Relaxed structures: amorphous Sn63Zn18In14Ga5 oxide

A learned potential made each cell by melting and quenching, and DFT then relaxed it at 0 K.

A cell of the glass, with its volume free (GaIn5O62Sn23Zn7), relaxed in r2SCAN+rVV10:
98
Lattice="10.7809 0 0 0 10.7809 0 0 0 10.7809" pbc="T T T"
O 10.658 4.134 0.134
O 2.329 2.076 0.256
O 0.76 10.668 0.324
Sn 9.595 0.314 0.352
Sn 2.799 0.073 0.498
Zn 6.479 3.686 0.533
O 7.793 10.179 0.67
O 7.264 5.584 0.762
Sn 6.064 0.417 0.929
Zn 3.67 7.027 1.005
O 2.462 8.764 1.025
O 2.778 5.133 1.096
O 9.716 6.352 1.082
Sn 0.828 5.53 1.255
Sn 3.57 3.292 1.406
O 6.988 2.002 1.637
O 4.233 0.991 1.731
O 9.935 9.483 1.845
O 9.968 1.431 2.128
O 5.271 3.931 2.266
Sn 8.329 6.002 2.472
Sn 8.046 9.348 2.541
O 6.112 9.904 2.623
O 1.276 6.753 2.836
O 1.983 10.665 2.768
O 0.261 4.319 2.861
O 4.086 7.453 2.859
O 8.164 4.114 2.969
O 7.164 7.56 2.976
O 2.822 2.614 3.199
Sn 2.312 8.469 3.299
Sn 10.77 10.726 3.33
Sn 6.498 2.889 3.453
Sn 9.718 2.912 3.628
Sn 3.6 0.809 3.746
O 9.478 6.673 3.991
Sn 5.385 8.377 4.085
O 8.893 10.226 4.126
O 0.542 9.02 4.238
O 3.804 9.645 4.28
O 5.448 1.358 4.379
O 8.077 2.031 4.414
Sn 0.469 5.671 4.444
O 0.23 1.56 4.621
Zn 1.828 2.918 4.9
O 5.861 3.94 5.022
O 2.203 4.797 5.102
O 2.315 7.563 5.235
O 10.256 4.03 5.278
Zn 8.344 7.765 5.257
O 6.801 9.072 5.288
In 7.555 0.318 5.534
O 3.011 1.449 5.662
O 5.036 6.844 5.66
Ga 3.32 6.037 5.873
Sn 0.654 8.433 6.21
In 4.829 2.422 6.296
O 7.916 6.228 6.284
O 0.237 6.418 6.352
Sn 6.29 5.168 6.534
O 1.126 10.31 6.536
Zn 10.647 1.107 6.602
O 9.379 8.776 6.612
Zn 9.228 4.836 6.704
O 6.356 1.152 7.046
O 4.385 4.343 7.008
O 8.879 0.862 7.177
O 7.645 3.674 7.174
O 4.202 9.735 7.399
Sn 2.577 0.373 7.573
O 3.011 6.547 7.697
O 1.173 1.832 7.833
In 4.736 7.83 7.994
O 4.063 1.527 8.244
O 0.721 8.061 8.235
O 5.859 6.043 8.304
Sn 1.074 6.057 8.35
Sn 8.576 8.607 8.413
O 6.639 9.098 8.436
Sn 8.013 2.19 8.486
O 10.091 5.063 8.462
Sn 5.488 0.076 8.555
O 2.014 4.421 8.965
In 4.053 4.889 9.054
O 2.379 10.083 9.348
O 8.259 6.991 9.487
O 6.78 1.118 9.704
O 9.675 1.722 9.73
In 0.862 2.764 9.65
O 9.783 9.506 9.705
O 7.801 3.715 9.848
O 4.522 7.013 10.113
Sn 0.945 8.838 10.135
Sn 9.041 5.222 10.2
Zn 6.416 6.678 10.162
O 1.071 6.812 10.366
O 4.714 3.572 10.481
O 4.752 10.345 10.451

A cell of the glass, with its volume free (Ga3In5O64Sn23Zn6), relaxed in r2SCAN+rVV10:
101
Lattice="10.8428 0 0 0 10.8428 0 0 0 10.8428" pbc="T T T"
Sn 5.429 1.183 0.125
O 6.574 5.371 0.083
Sn 3.274 3.837 0.188
Sn 10.53 8.217 0.288
Sn 3.449 8.566 0.31
O 10.35 6.234 0.388
O 1.812 7.44 0.404
O 8.908 3.494 0.555
O 8.817 9.279 0.643
O 3.498 1.875 0.855
O 5.079 7.633 0.954
O 0.551 10.04 0.963
O 6.282 2.804 1.113
Sn 9.7 0.213 1.188
O 0.377 1.786 1.329
Sn 2.163 0.446 1.475
O 1.616 4.22 1.524
In 6.788 9.306 1.534
O 8.011 0.919 1.762
O 4.272 4.697 1.783
Sn 0.943 6.144 1.812
O 5.388 0.212 1.97
In 6.034 5.943 2.015
O 3.051 9.507 2.064
Sn 7.958 2.852 2.282
O 10.802 7.869 2.42
O 7.282 7.487 2.497
O 7.548 4.68 3.001
Sn 0.833 2.938 3.087
O 2.081 1.39 3.235
O 2.304 6.719 3.317
Ga 4.112 3.898 3.398
O 9.673 2.756 3.457
O 0.091 5.106 3.478
O 9.747 10.554 3.534
O 7.024 9.888 3.708
Sn 3.122 8.577 3.801
Sn 5.67 0.552 3.934
O 4.927 7.672 3.913
O 7.306 1.985 4.15
O 4.671 2.346 4.21
O 2.393 3.909 4.235
Ga 7.17 8.159 4.235
Sn 10.493 8.763 4.187
In 8.997 5.526 4.265
O 5.18 4.933 4.536
O 8.939 7.599 4.534
O 1.482 9.591 4.501
O 4.055 10.196 4.539
Sn 9.136 1.211 4.787
Sn 1.55 5.698 4.979
O 0.191 1.569 5.281
Zn 6.429 3.522 5.297
O 0.441 7.305 5.482
Zn 3.213 2.634 5.615
Sn 4.959 6.637 5.636
O 6.882 7.116 5.763
O 5.928 0.376 5.937
O 8.07 4.62 5.909
O 3.013 6.766 5.931
Sn 1.103 0.039 6.172
O 0.453 4.578 6.174
O 10.258 9.581 6.342
O 2.831 1.012 6.424
Sn 4.164 10.374 6.56
O 8.515 1.552 6.756
O 4.896 8.51 6.895
O 5.678 2.771 6.981
O 2.949 3.928 7.128
Zn 8.96 3.454 7.228
O 2.249 9.434 7.312
O 5.435 5.664 7.355
Sn 10.811 7.819 7.402
Sn 7.498 6.136 7.495
Ga 6.589 1.144 7.6
O 9.365 6.59 7.689
Zn 3.036 7.605 7.814
O 0.527 0.665 8.019
Sn 1.186 4.534 8.032
O 7.512 10.243 8.003
Sn 4.646 4.005 8.159
O 1.38 6.562 8.195
O 4.952 0.116 8.33
In 9.428 10.831 8.347
O 10.287 3.701 8.538
O 7.523 4.343 8.456
Sn 5.943 9.183 8.71
O 6.846 7.429 8.936
Zn 1.607 10.331 9.07
O 10.73 8.945 9.156
O 4.149 8.136 9.32
O 6.955 1.731 9.496
O 3.838 5.27 9.627
O 1.719 3.525 9.749
O 4.741 2.904 9.834
Zn 5.354 6.537 9.991
O 9.713 0.952 10.149
Sn 7.229 3.632 10.274
In 10.641 2.821 10.365
O 2.827 10.409 10.505
O 5.908 10.033 10.588

A cell of the glass, with its volume free (GaIn5O62Sn23Zn7), relaxed in r2SCAN+rVV10:
98
Lattice="10.7384 0 0 0 10.7384 0 0 0 10.7384" pbc="T T T"
O 6.851 8.582 0.087
O 5.702 0.562 0.221
Sn 8.622 9.464 0.379
O 4.366 3.366 0.455
O 7.65 5.676 0.538
Sn 1.335 9.814 0.48
Sn 2.271 2.753 0.691
Zn 1.148 6.059 0.929
O 1.082 1.13 0.968
Sn 5.188 9.501 1.004
Zn 7.27 1.529 1.319
O 9.202 2.333 1.307
O 3.04 6.046 1.258
O 10.361 9.874 1.491
O 3.003 9.727 1.553
O 5.584 5.065 1.881
O 7.73 10.497 1.923
O 10.409 5.787 2.036
O 5.257 7.71 1.987
O 8.666 8.044 2.032
O 3.454 1.919 2.264
In 7.155 6.703 2.297
O 1.171 3.365 2.378
Sn 10.61 1.768 2.612
Sn 4.777 3.37 2.611
Sn 3.91 6.502 2.948
O 5.125 10.4 2.861
O 6.493 2.399 2.97
Sn 9.159 9.571 3.237
Sn 3.207 0.064 3.299
Sn 0.449 4.886 3.61
O 1.948 6.518 3.669
O 1.366 0.814 3.753
O 9.352 0.776 3.869
Zn 7.866 3.606 3.91
O 3.959 4.66 3.899
O 7.41 5.453 3.902
O 9.837 3.31 4.117
In 6.527 0.547 4.157
O 10.645 9.064 4.409
O 7.517 9.399 4.376
O 2.811 9.118 4.511
O 4.913 7.195 4.592
O 3.988 1.249 4.859
O 1.698 4.021 5.092
Sn 1.206 7.73 5.107
O 10.598 6.144 5.159
In 1.977 2.02 5.32
O 7.257 2.219 5.486
In 6.387 6.072 5.615
O 5.593 10.095 5.834
O 8.209 7.304 6.038
Sn 4.093 8.527 5.998
In 9.368 2.14 6.127
Sn 3.187 4.949 6.079
Zn 10.477 10.044 6.136
O 5.112 4.422 6.241
O 2.786 6.93 6.275
Sn 7.389 9.09 6.349
O 7.726 4.665 6.498
O 0.488 1.08 6.568
O 8.694 10.665 6.612
Ga 4.348 0.631 6.665
Sn 9.375 5.788 6.708
O 0.58 8.496 6.869
O 10.28 3.953 6.96
O 5.592 7.615 7.043
O 2.986 1.925 7.181
Sn 6.52 3.207 7.19
O 3.292 9.958 7.237
O 5.667 1.335 7.853
O 2.449 4.613 7.861
O 8.227 2.342 8.091
Zn 7.712 0.421 8.329
Sn 1.681 0.945 8.339
O 7.08 9.361 8.287
O 10.512 6.233 8.377
Sn 0.683 4.264 8.646
O 7.557 6.431 8.644
Zn 0.604 8.143 8.74
O 5.46 3.738 8.828
O 0.323 2.265 9.129
Sn 6.059 7.81 9.075
O 0.98 10.116 9.279
O 3.02 1.522 9.85
Sn 5.013 1.953 9.756
O 9.625 4.354 9.786
O 4.988 6.246 9.766
O 8.725 0.42 9.988
Sn 9.097 2.439 10.032
Sn 9.009 6.256 9.965
O 9.61 8.152 9.966
O 4.412 8.812 9.966
O 1.56 4.379 10.48
Zn 3.42 7.184 10.48
O 1.516 7.818 10.528
O 7.02 2.872 10.602
Sn 5.959 4.732 10.603

A cell of the glass, with its volume free (Ga2In6O64Sn23Zn6), relaxed in r2SCAN+rVV10:
101
Lattice="10.8452 0 0 0 10.8452 0 0 0 10.8452" pbc="T T T"
O 1.07 5.381 0.162
Sn 2.9 1.001 0.255
O 9.849 3.341 0.325
Sn 5.585 9.287 0.264
O 1.763 2.719 0.549
O 7.095 2.982 0.455
O 3.448 9.835 0.641
O 6.697 10.812 0.837
O 9.372 0.788 0.856
O 4.078 4.529 0.899
Sn 8.601 7.136 0.877
O 7.002 5.824 1.224
O 2.419 7.315 1.291
Zn 0.254 9.818 1.528
O 1.277 0.655 1.657
O 10.514 7.742 1.725
Sn 8.059 4.095 1.771
O 9.505 5.487 1.752
Sn 0.04 2.345 1.874
O 5.229 8.132 1.882
Sn 0.687 5.871 2.003
O 3.713 1.477 2.073
O 7.978 8.542 2.149
Sn 8.163 10.571 2.161
In 4.725 3.201 2.4
Sn 3.408 8.511 2.663
O 9.134 2.76 2.904
O 0.912 3.968 2.946
O 1.583 9.315 3.046
O 6.676 3.553 3.129
O 9.909 10.086 3.147
Zn 6.651 7.718 3.227
Sn 2.403 0.528 3.502
O 4.088 10.236 3.647
O 7.233 0.368 3.781
O 1.159 6.584 3.79
Sn 10.613 8.184 3.786
O 0.414 1.532 3.908
O 4.294 4.402 4.085
O 9.261 6.722 4.186
O 3.814 7.312 4.202
Zn 2.81 5.687 4.422
O 2.765 2.249 4.533
In 7.896 2.149 4.583
O 6.56 6.438 4.637
Zn 6.257 4.629 4.697
Ga 1.126 3.155 4.781
O 6.254 8.944 4.82
O 5.483 1.92 4.885
Sn 5.523 10.755 5.096
O 1.877 10.546 5.309
Sn 10.795 0.164 5.481
O 10.349 9.013 5.558
O 7.972 3.928 5.712
Sn 9.532 5.54 5.7
Sn 5.228 7.444 5.659
Sn 4.088 3.135 5.773
O 10.544 3.807 5.836
O 2.423 4.421 5.945
O 9.081 0.977 6.034
O 0.98 1.758 6.591
O 5.495 4.316 6.649
O 0.267 6.384 6.65
O 4.236 9.944 6.555
O 6.522 0.394 6.896
O 3.716 7.14 6.968
Zn 8.189 10.382 7.127
O 8.254 6.003 7.154
In 2.472 0.226 7.303
O 3.908 1.828 7.32
O 6.2 7.917 7.465
In 2.158 5.732 7.62
In 10.83 8.203 7.582
O 0.417 10.237 7.597
Sn 10.646 2.834 7.708
Sn 7.232 4.217 7.689
O 8.865 8.863 8.044
Sn 4.476 8.68 8.158
Sn 5.418 1.182 8.498
O 9.109 3.802 8.578
Sn 7.745 7.29 8.646
O 7.017 2.373 8.678
O 1.025 4.087 8.717
O 2.789 9.474 8.773
O 9.79 1.259 8.93
O 1.348 7.215 8.927
O 3.627 5.134 9.105
O 6.697 5.531 9.131
O 5.504 10.138 9.24
Ga 0.27 10.843 9.349
O 1.805 1 9.366
Zn 10.319 4.965 9.895
O 9.3 6.638 9.89
O 4.424 7.728 10.049
O 4.387 1.872 10.086
Sn 8.499 2.117 10.235
Sn 2.537 4.154 10.37
O 7.149 8.077 10.437
Sn 2.259 8.294 10.359
O 0.505 9.434 10.504
In 5.298 5.795 10.628

A cell of the glass, with its volume free (Ga2In4O62Sn23Zn7), relaxed in r2SCAN+rVV10:
98
Lattice="10.7543 0 0 0 10.7543 0 0 0 10.7543" pbc="T T T"
Sn 2.673 6.866 0.069
O 4.174 5.556 0.175
O 1.965 10.401 0.207
O 4.194 8.305 0.318
O 10.059 8.812 0.261
O 3.316 2.295 0.448
O 7.463 9.243 0.435
O 9.098 6.035 0.523
Sn 7.675 4.652 0.743
O 1.46 5.432 0.857
Zn 2.892 4.172 1.001
Zn 5.496 7.1 1.006
Sn 5.125 1.913 1.314
Sn 8.977 10.24 1.422
Sn 1.265 1.402 1.534
O 6.055 3.678 1.47
Sn 3.367 9.644 1.529
O 1.988 8.013 1.642
O 5.171 10.649 1.643
O 9.065 3.557 1.706
Zn 10.543 5.308 1.817
O 6.806 6.065 2.029
O 10.525 0.373 2.369
O 7.648 0.857 2.384
O 2.7 0.533 2.559
O 1.231 3.067 2.633
O 3.769 3.977 2.742
O 4.292 6.624 2.992
O 8.939 9.083 3.051
Sn 8.453 2.516 3.296
Sn 5.497 4.931 3.301
O 5.227 1.847 3.368
O 9.574 5.924 3.405
Sn 2.394 7.277 3.508
Sn 6.109 0.041 3.607
In 7.974 7.277 3.638
O 3.58 9.012 3.551
O 6.375 8.847 3.675
O 7.005 3.712 4.061
O 1.497 5.521 4.066
O 0.662 8.068 4.08
Sn 2.381 3.694 4.168
In 10.453 9.949 4.219
Zn 2.918 10.72 4.387
O 6.318 6.294 4.648
O 9.741 2.084 4.657
Sn 5.029 7.828 4.761
O 7.191 1.069 5.039
Sn 10.598 6.423 5.089
O 1.259 0.21 5.18
O 4.6 0.207 5.191
O 4.406 3.959 5.25
Sn 5.851 2.563 5.411
O 3.277 7.185 5.447
O 8.878 7.475 5.632
O 1.919 3.044 5.959
O 10.028 4.869 6.231
O 9.618 10.217 6.161
In 8.83 1.482 6.43
O 5.52 8.831 6.467
O 0.543 7.674 6.645
O 7.305 3.325 6.795
Sn 1.146 0.164 7.15
Zn 3.445 4.119 7.148
O 1.983 5.471 7.068
O 2.713 9.428 7.051
O 5.302 1.601 7.176
Sn 4.428 10.541 7.201
Sn 9.546 8.517 7.27
Sn 0.617 3.886 7.419
Sn 2.429 7.393 7.355
O 10.716 1.774 7.53
O 6.582 6.157 7.551
In 8.378 5.14 7.658
O 2.779 0.868 8.188
Sn 5.997 7.928 8.221
O 7.843 1.25 8.298
O 4.132 7.077 8.438
O 4.742 3.798 8.514
O 9.374 6.926 8.546
O 7.906 9.021 8.508
O 0.076 9.808 8.454
Sn 6.372 2.699 8.56
O 2.095 3.627 8.737
O 9.774 3.881 8.688
O 5.446 9.872 8.857
Zn 5.275 5.466 9.211
O 1.653 7.73 9.369
Ga 2.396 2.063 9.548
Zn 9.776 2.093 9.494
O 7.243 4.239 9.604
Sn 7.196 10.653 9.679
O 6.59 7.027 10.056
Ga 0.821 9.265 10.062
Sn 8.552 7.648 10.237
O 6.024 1.518 10.251
O 0.741 1.957 10.474
O 8.878 0.7 10.571

A cell of the glass, with its volume free (Ga2In6O64Sn23Zn6), relaxed in r2SCAN+rVV10:
101
Lattice="10.8136 0 0 0 10.8136 0 0 0 10.8136" pbc="T T T"
O 8.889 1.04 0.017
O 6.195 9.723 0.144
O 6.145 1.851 0.178
Sn 3.176 5.472 0.171
O 9.085 4.627 0.799
O 4.182 3.744 0.866
O 1.246 5.063 0.906
O 8.961 9.327 0.965
O 1.262 9.013 1.251
O 3.992 0.913 1.416
O 0.364 0.992 1.37
Zn 7.494 7.95 1.407
Sn 2.171 0.027 1.641
O 6.568 5.089 1.552
O 3.672 6.493 1.736
Sn 0.589 3.251 1.785
Sn 9.206 0.43 1.918
In 5.36 10.075 2.081
Ga 7.884 3.98 2.225
In 10.259 8.166 2.218
Zn 5.41 6.309 2.437
Zn 2.516 7.784 2.402
Sn 4.418 2.541 2.524
O 9.455 2.555 2.494
O 7.342 0.072 2.631
O 2.304 2.887 2.722
O 6.086 8.183 2.67
O 3.428 9.448 2.732
O 8.632 7.072 2.767
O 6.501 2.667 2.958
O 10.041 10.077 3.318
O 0.928 7.48 3.388
O 0.18 4.362 3.648
O 1.846 0.432 3.664
O 4.921 0.58 3.875
O 8.093 4.411 4.078
Zn 7.321 7.308 4.142
Sn 6.872 1.071 4.335
O 4.344 3.474 4.26
O 2.639 5.685 4.364
Ga 0.808 5.973 4.355
O 5.595 6.162 4.458
Sn 9.605 3.16 4.569
Zn 2.454 3.616 4.621
Sn 3.337 10.239 4.687
O 8.803 1.322 4.818
Sn 0.1 0.101 4.889
In 6.152 4.218 4.994
O 0.392 2.052 5.302
O 4.373 8.657 5.29
Sn 3.879 6.803 5.418
O 1.538 9.543 5.46
O 10.682 6.604 5.828
O 6.337 2.342 5.919
O 8 7.394 5.935
O 6.637 10.52 5.926
O 9.978 9.783 6.315
O 3.577 0.482 6.415
O 9.519 4.014 6.431
O 2.055 3.931 6.484
O 2.256 7.043 6.755
Sn 0.637 8.36 6.803
In 7.969 9.231 6.848
O 7.134 4.988 6.883
O 4.354 5.538 6.978
Sn 9.097 6.005 6.95
Sn 5.45 0.906 7.1
In 0.447 2.927 7.312
Sn 2.416 5.356 7.863
O 9.838 7.693 8.02
O 6.129 7.848 7.959
O 1.184 1.165 8.111
In 8.027 3.282 8.054
Sn 5.876 5.889 8.226
O 1.943 9.185 8.218
O 6.908 1.519 8.356
O 4.152 1.918 8.437
O 0.558 4.844 8.443
Sn 2.885 0.216 8.461
O 9.677 2.113 8.465
O 4.843 10.269 8.548
O 8.844 5.203 8.892
O 7.987 9.812 8.855
O 6.359 4.199 9.307
O 3.38 4.302 9.333
O 2.192 6.638 9.599
Sn 5.184 8.536 9.638
O 10.711 9.812 9.724
Sn 0.031 1.089 9.877
O 4.936 6.492 9.949
Sn 9.178 8.493 9.859
Sn 7.155 0.45 10.025
Sn 4.875 2.958 9.963
Sn 1.568 8.531 10.115
Sn 10.535 5.105 10.258
O 2.065 0.399 10.365
O 7.576 7.353 10.359
O 0.311 3.018 10.591
O 3.503 8.916 10.616
Zn 7.493 5.431 10.688
O 10.577 7.202 10.675
